Relaxed surfaces of HfNa2O3 (C2/m)

Miller indices refer to the conventional cell with roughly a = 5.6 Å, b = 9.7 Å, c = 5.7 Å, beta = 109.0°. A slab's termination, or an adsorbate's site, needn't be the most stable one. Unless it was free, the lattice is the bulk crystal's, which may come from another functional.

A (001) slab (8 Hf, 16 Na and 24 O atoms), relaxed in r2SCAN:
48
Lattice="5.5861 0 0 0 9.6527 0 0 0 25.8839" pbc="T T F"
Na 1.186 3.35 7.84
Na 1.186 6.302 7.84
Na 0.616 0 7.877
O 0.18 1.815 9.029
O 5.502 4.826 9.004
O 0.18 7.837 9.029
O 2.489 0 9.114
O 2.901 3.044 9.124
O 2.901 6.609 9.124
Hf 4.673 3.214 10.136
Hf 4.673 6.438 10.136
Na 4.64 0 10.175
Hf 1.918 1.607 10.282
Na 1.914 4.826 10.345
Hf 1.918 8.046 10.282
O 4.005 4.826 11.314
O 1.154 0 11.445
O 3.688 1.782 11.353
O 0.83 3.027 11.36
O 0.83 6.625 11.36
O 3.688 7.87 11.353
Na 0.004 1.534 12.917
Na 0.086 4.826 12.873
Na 0.004 8.119 12.917
Na 2.838 0 13.011
Na 2.92 3.292 12.967
Na 2.92 6.36 12.967
O 1.77 4.826 14.439
O 2.094 1.799 14.524
O 4.823 3.044 14.531
O 4.823 6.609 14.531
O 2.094 7.854 14.524
O 4.505 0 14.57
Na 1.009 0 15.539
Hf 1.006 3.219 15.602
Hf 1.006 6.433 15.602
Hf 3.837 1.612 15.748
Na 3.87 4.826 15.708
Hf 3.837 8.041 15.748
O 0.022 1.782 16.76
O 0.435 4.826 16.77
O 0.022 7.87 16.76
O 3.008 0 16.88
O 2.744 3.011 16.855
O 2.744 6.642 16.855
Na 1.738 1.476 18.044
Na 2.308 4.826 18.007
Na 1.738 8.177 18.044
